Relaxed surfaces of MnSn2O6 (Pbcn)

Miller indices refer to the conventional cell with roughly a = 13.8 Å, b = 5.6 Å, c = 5.1 Å. A slab's termination, or an adsorbate's site, needn't be the most stable one. Unless it was free, the lattice is the bulk crystal's, which may come from another functional.

A (310) slab (16 Mn, 96 O and 32 Sn atoms), relaxed in r2SCAN+U:
144
Lattice="5.0798 0 0 0 21.7528 0 0 0 27.6145" pbc="T T F"
O 2.11 5.328 7.183
O 0.43 16.204 7.183
O 0.207 1.58 7.284
O 2.333 12.456 7.284
O 0.262 8.885 7.399
O 2.278 19.762 7.399
O 2.817 2.527 7.933
Sn 3.628 4.405 7.948
O 4.803 13.404 7.933
Sn 3.991 15.282 7.948
O 4.567 6.369 7.995
O 2.912 9.712 7.985
O 3.052 17.245 7.995
O 4.708 20.589 7.985
Sn 3.779 0.661 8.083
Mn 3.9 8.108 8.132
Sn 3.841 11.538 8.083
Mn 3.719 18.984 8.132
O 0.283 3.967 8.811
O 2.256 14.844 8.811
O 2.017 0.167 8.861
O 2.173 7.64 8.891
Mn 1.271 9.295 8.91
O 0.522 11.043 8.861
O 0.366 18.516 8.891
Mn 1.269 20.171 8.91
Sn 1.15 2.123 9.015
Sn 1.205 5.859 8.96
Sn 1.39 12.999 9.015
Sn 1.335 16.735 8.96
O 4.743 8.509 9.673
O 2.877 19.386 9.673
O 2.812 4.828 9.752
O 4.807 15.705 9.752
O 4.559 1.282 9.876
O 3.061 12.158 9.876
O 2.028 9.63 10.676
O 0.512 20.507 10.676
O 0.312 5.992 10.829
O 2.227 16.868 10.829
O 2.143 2.335 10.858
O 0.397 13.212 10.858
Sn 3.693 8.756 11.433
Sn 3.927 19.633 11.433
Mn 3.789 1.574 11.542
Sn 3.73 5.033 11.534
Mn 3.831 12.45 11.542
Sn 3.889 15.91 11.534
O 4.712 3.254 11.612
O 2.853 6.923 11.612
O 4.547 10.709 11.577
O 2.907 14.131 11.612
O 4.767 17.799 11.612
O 3.073 21.585 11.577
O 0.333 1.124 12.47
Mn 1.259 2.805 12.511
O 1.998 4.534 12.49
O 0.316 8.332 12.45
Sn 1.186 10.233 12.544
O 2.206 12 12.47
Mn 1.281 13.681 12.511
O 0.541 15.41 12.49
O 2.224 19.208 12.45
Sn 1.354 21.11 12.544
Sn 1.179 6.498 12.678
Sn 1.361 17.375 12.678
O 2.879 2.007 13.163
O 2.832 9.245 13.238
O 4.741 12.884 13.163
O 4.787 20.121 13.238
O 4.557 5.639 13.383
O 3.063 16.516 13.383
O 0.523 3.101 14.232
O 2.017 13.978 14.232
O 0.292 10.372 14.377
O 2.247 21.248 14.377
O 2.201 6.733 14.452
O 0.339 17.61 14.452
Sn 3.901 2.242 14.937
Sn 3.719 13.119 14.937
O 3.082 4.207 15.124
Mn 3.821 5.935 15.103
O 4.746 7.616 15.145
Sn 3.726 9.384 15.07
O 4.538 15.083 15.124
Mn 3.799 16.812 15.103
O 2.873 18.493 15.145
Sn 3.893 20.26 15.07
O 4.764 0.408 15.164
O 2.856 11.285 15.164
O 2.227 1.818 16.003
O 0.368 5.486 16.002
O 2.007 8.908 16.037
O 0.313 12.694 16.003
O 2.172 16.362 16.002
O 0.533 19.784 16.037
Sn 1.35 3.707 16.08
Mn 1.291 7.166 16.072
Sn 1.19 14.583 16.08
Mn 1.249 18.043 16.072
Sn 1.153 10.86 16.182
Sn 1.387 21.737 16.182
O 4.767 2.748 16.785
O 2.937 6.405 16.756
O 2.852 13.625 16.785
O 4.683 17.281 16.756
O 4.568 9.987 16.939
O 3.052 20.863 16.939
O 0.521 7.459 17.738
O 2.019 18.335 17.738
O 0.337 0.231 17.942
O 2.268 3.912 17.862
O 2.203 11.107 17.942
O 0.272 14.788 17.862
Sn 3.93 6.618 18.6
Sn 3.689 17.494 18.6
O 2.906 1.101 18.724
Sn 3.875 2.881 18.654
Mn 3.811 10.322 18.705
O 4.713 11.977 18.724
Sn 3.745 13.758 18.654
Mn 3.809 21.199 18.705
O 4.797 4.773 18.803
O 3.063 8.574 18.754
O 2.823 15.649 18.803
O 4.557 19.45 18.754
Mn 1.18 0.632 19.483
Sn 1.302 8.079 19.532
Mn 1.36 11.509 19.483
Sn 1.238 18.956 19.532
O 0.513 2.371 19.62
O 0.372 9.904 19.629
O 2.027 13.248 19.62
O 2.168 20.781 19.629
Sn 1.452 4.335 19.666
O 2.264 6.213 19.682
Sn 1.088 15.212 19.666
O 0.276 17.09 19.682
O 2.802 10.731 20.216
O 4.818 21.608 20.216
O 4.873 7.16 20.331
O 2.746 18.037 20.331
O 2.97 3.413 20.431
O 4.649 14.29 20.431

A (110) slab (8 Mn, 48 O and 16 Sn atoms), relaxed in r2SCAN+U with the first 28 atoms held:
72
Lattice="5.0798 0 0 0 14.8855 0 0 0 24.3125" pbc="T T F"
O 0.357 6.307 10.316
O 2.183 13.749 10.316
O 2.896 1.136 10.606
O 4.723 8.579 10.606
Mn 1.27 0.303 11.207
Mn 1.27 7.746 11.207
Sn 3.907 2.757 11.334
O 2.243 3.931 11.266
Sn 3.712 10.2 11.334
O 0.296 11.374 11.266
O 2.896 6.73 11.358
O 4.723 14.173 11.358
O 0.539 1.854 11.978
O 2.001 9.297 11.978
O 4.783 4.366 12.335
O 2.836 11.809 12.335
O 0.539 7.174 12.841
O 2.001 14.616 12.841
Sn 3.907 6.078 13.01
Sn 3.712 13.521 13.01
Sn 1.368 3.478 13.106
Sn 1.172 10.92 13.106
O 3.079 2.382 13.275
O 4.541 9.825 13.275
O 2.243 5.19 13.782
O 0.296 12.632 13.782
O 4.541 0.259 14.139
O 3.079 7.701 14.139
O 5.079 2.241 6.999
O 2.541 9.684 6.999
O 0.649 5.08 7.698
O 1.891 12.523 7.698
Sn 4.231 3.871 7.907
Sn 3.389 11.314 7.907
O 2.988 0.287 8.074
Sn 1.421 1.459 8.087
O 4.631 7.73 8.075
Sn 1.118 8.901 8.087
O 2.456 3.145 8.438
O 0.084 10.588 8.439
O 3.213 5.586 8.876
O 4.406 13.029 8.875
O 0.333 0.664 9.549
Sn 1.489 4.778 9.535
O 2.207 8.107 9.549
Sn 1.051 12.221 9.535
O 4.983 3.401 9.72
Mn 3.893 7.147 9.664
O 2.637 10.844 9.72
Mn 3.727 14.59 9.664
O 0.204 2.867 14.706
O 2.336 10.31 14.706
O 4.831 5.663 14.869
Sn 1.459 6.773 14.896
O 2.789 13.106 14.869
Sn 1.081 14.216 14.896
Mn 3.696 1.723 14.968
Mn 3.923 9.165 14.968
O 2.069 0.939 15.615
O 0.471 8.381 15.615
O 2.752 3.176 15.835
O 4.867 10.618 15.834
Mn 0.983 2.45 16.268
Sn 3.81 4.775 16.324
Mn 1.557 9.892 16.269
Sn 3.81 12.218 16.324
O 4.668 1.38 16.504
O 2.951 8.822 16.504
O 2.357 6.03 16.572
O 0.184 13.472 16.571
O 0.271 3.873 17.177
O 2.27 11.315 17.178

A (100) slab (8 Mn, 48 O and 16 Sn atoms), relaxed in r2SCAN+U with the first 32 atoms held:
72
Lattice="5.0798 0 0 0 11.2162 0 0 0 27.9202" pbc="T T F"
O 0.296 2.227 11.476
O 2.836 3.381 11.476
O 0.296 7.835 11.476
O 2.836 8.989 11.476
O 2.836 0.577 11.694
O 0.296 5.031 11.694
O 2.836 6.185 11.694
O 0.296 10.639 11.694
Sn 1.172 0.956 12.807
Sn 3.712 4.652 12.807
Sn 1.172 6.565 12.807
Sn 3.712 10.26 12.807
O 4.541 0.7 13.886
O 2.001 4.908 13.886
O 4.541 6.309 13.886
O 2.001 10.516 13.886
O 2.183 2.242 14.034
O 4.723 3.366 14.034
O 2.183 7.85 14.034
O 4.723 8.975 14.034
Mn 3.81 1.999 15.032
Mn 1.27 3.609 15.032
Mn 3.81 7.607 15.032
Mn 1.27 9.217 15.032
O 0.357 2.242 16.03
O 2.896 3.366 16.03
O 0.357 7.85 16.03
O 2.896 8.975 16.03
O 3.079 0.7 16.178
O 0.539 4.908 16.178
O 3.079 6.309 16.178
O 0.539 10.516 16.178
O 2.871 0.449 7.159
O 0.331 5.16 7.159
O 2.871 6.057 7.159
O 0.331 10.768 7.159
Mn 1.389 0.611 8.172
Mn 3.929 4.997 8.172
Mn 1.389 6.219 8.172
Mn 3.929 10.605 8.172
O 4.765 0.619 9.193
O 2.044 2.111 9.214
O 4.583 3.497 9.214
O 2.226 4.989 9.192
O 4.765 6.227 9.193
O 2.044 7.719 9.214
O 4.583 9.105 9.214
O 2.226 10.597 9.192
Sn 3.697 1.888 10.362
Sn 1.158 3.72 10.362
Sn 3.697 7.496 10.362
Sn 1.158 9.329 10.362
Sn 1.35 0.917 17.253
Sn 3.889 4.691 17.253
Sn 1.35 6.525 17.253
Sn 3.889 10.299 17.253
O 4.779 0.589 18.423
O 2.239 5.018 18.422
O 4.779 6.198 18.423
O 2.239 10.627 18.422
O 2.301 2.149 18.521
O 4.842 3.459 18.521
O 2.301 7.757 18.521
O 4.842 9.067 18.521
Sn 3.976 2.012 19.683
Sn 1.436 3.596 19.683
Sn 3.976 7.62 19.683
Sn 1.436 9.204 19.683
O 0.501 2.184 20.777
O 3.041 3.425 20.776
O 0.501 7.792 20.777
O 3.041 9.033 20.776

A (010) slab (16 Mn, 96 O and 32 Sn atoms), relaxed in r2SCAN+U:
144
Lattice="5.0798 0 0 0 27.5773 0 0 0 24.3716" pbc="T T F"
O 4.994 3.442 7.052
O 2.626 10.347 7.053
O 4.994 17.23 7.052
O 2.626 24.136 7.053
O 2.707 5.895 7.181
O 4.913 7.895 7.181
O 2.707 19.684 7.181
O 4.913 21.683 7.181
O 2.863 1.064 7.259
O 4.756 12.725 7.259
O 2.863 14.853 7.259
O 4.756 26.513 7.259
Mn 1.27 6.894 7.643
Mn 1.27 20.683 7.643
Sn 1.334 2.251 7.725
Sn 1.206 11.538 7.725
Sn 1.334 16.04 7.725
Sn 1.206 25.327 7.725
Sn 3.916 4.682 8.303
Sn 3.704 9.106 8.303
Sn 3.916 18.471 8.303
Sn 3.704 22.895 8.303
Mn 3.81 0 8.538
Mn 3.81 13.789 8.538
O 2.32 3.562 8.835
O 0.509 5.757 8.765
O 2.031 8.031 8.765
O 0.22 10.227 8.836
O 2.32 17.351 8.835
O 0.509 19.546 8.765
O 2.031 21.82 8.765
O 0.22 24.015 8.836
O 0.298 1.024 8.895
O 2.242 12.765 8.895
O 0.298 14.813 8.895
O 2.242 26.554 8.895
O 2.881 1.006 9.947
O 4.827 3.557 9.915
O 2.792 10.231 9.915
O 4.739 12.783 9.947
O 2.881 14.795 9.947
O 4.827 17.346 9.915
O 2.792 24.02 9.915
O 4.739 26.571 9.947
O 3.094 5.739 10.079
O 4.525 8.049 10.079
O 3.094 19.528 10.079
O 4.525 21.838 10.079
Mn 1.27 0 10.232
Mn 1.27 13.789 10.232
Sn 1.396 4.667 10.385
Sn 1.144 9.122 10.386
Sn 1.396 18.456 10.385
Sn 1.144 22.91 10.386
Sn 3.938 2.23 11.193
Sn 3.681 11.559 11.193
Sn 3.938 16.018 11.193
Sn 3.681 25.348 11.193
Mn 3.81 6.894 11.362
Mn 3.81 20.683 11.362
O 0.556 1.147 11.512
O 1.984 12.642 11.512
O 0.556 14.935 11.512
O 1.984 26.431 11.512
O 2.277 3.334 11.63
O 0.355 5.894 11.632
O 2.185 7.895 11.632
O 0.263 10.455 11.63
O 2.277 17.122 11.63
O 0.355 19.682 11.632
O 2.185 21.684 11.632
O 0.263 24.244 11.63
O 4.817 3.334 12.742
O 2.895 5.894 12.739
O 4.725 7.895 12.739
O 2.802 10.455 12.742
O 4.817 17.122 12.742
O 2.895 19.682 12.739
O 4.725 21.684 12.739
O 2.802 24.244 12.742
O 3.096 1.147 12.86
O 4.524 12.642 12.86
O 3.096 14.935 12.86
O 4.524 26.431 12.86
Mn 1.27 6.894 13.01
Mn 1.27 20.683 13.01
Sn 1.398 2.229 13.178
Sn 1.141 11.559 13.178
Sn 1.398 16.018 13.178
Sn 1.141 25.348 13.178
Sn 3.935 4.667 13.986
Sn 3.684 9.122 13.986
Sn 3.935 18.456 13.986
Sn 3.684 22.91 13.986
Mn 3.81 0 14.14
Mn 3.81 13.788 14.14
O 0.554 5.739 14.293
O 1.985 8.049 14.293
O 0.554 19.528 14.293
O 1.985 21.838 14.293
O 0.341 1.006 14.425
O 2.199 12.782 14.425
O 0.341 14.795 14.425
O 2.199 26.571 14.425
O 2.287 3.557 14.457
O 0.253 10.231 14.457
O 2.287 17.346 14.457
O 0.253 24.02 14.457
O 2.838 1.024 15.476
O 4.86 3.562 15.536
O 2.76 10.226 15.536
O 4.781 12.765 15.476
O 2.838 14.812 15.476
O 4.86 17.351 15.536
O 2.76 24.015 15.536
O 4.781 26.553 15.476
O 3.049 5.757 15.606
O 4.57 8.031 15.606
O 3.049 19.546 15.606
O 4.57 21.82 15.606
Mn 1.27 0 15.834
Mn 1.27 13.789 15.834
Sn 1.376 4.682 16.068
Sn 1.164 9.106 16.069
Sn 1.376 18.471 16.068
Sn 1.164 22.895 16.069
Sn 3.874 2.251 16.647
Sn 3.746 11.538 16.647
Sn 3.874 16.039 16.647
Sn 3.746 25.326 16.647
Mn 3.81 6.894 16.729
Mn 3.81 20.683 16.729
O 0.323 1.064 17.113
O 2.216 12.725 17.113
O 0.323 14.852 17.113
O 2.216 26.513 17.113
O 0.167 5.894 17.19
O 2.372 7.894 17.19
O 0.167 19.683 17.19
O 2.372 21.682 17.19
O 2.454 3.442 17.319
O 0.086 10.347 17.319
O 2.454 17.23 17.319
O 0.086 24.136 17.319
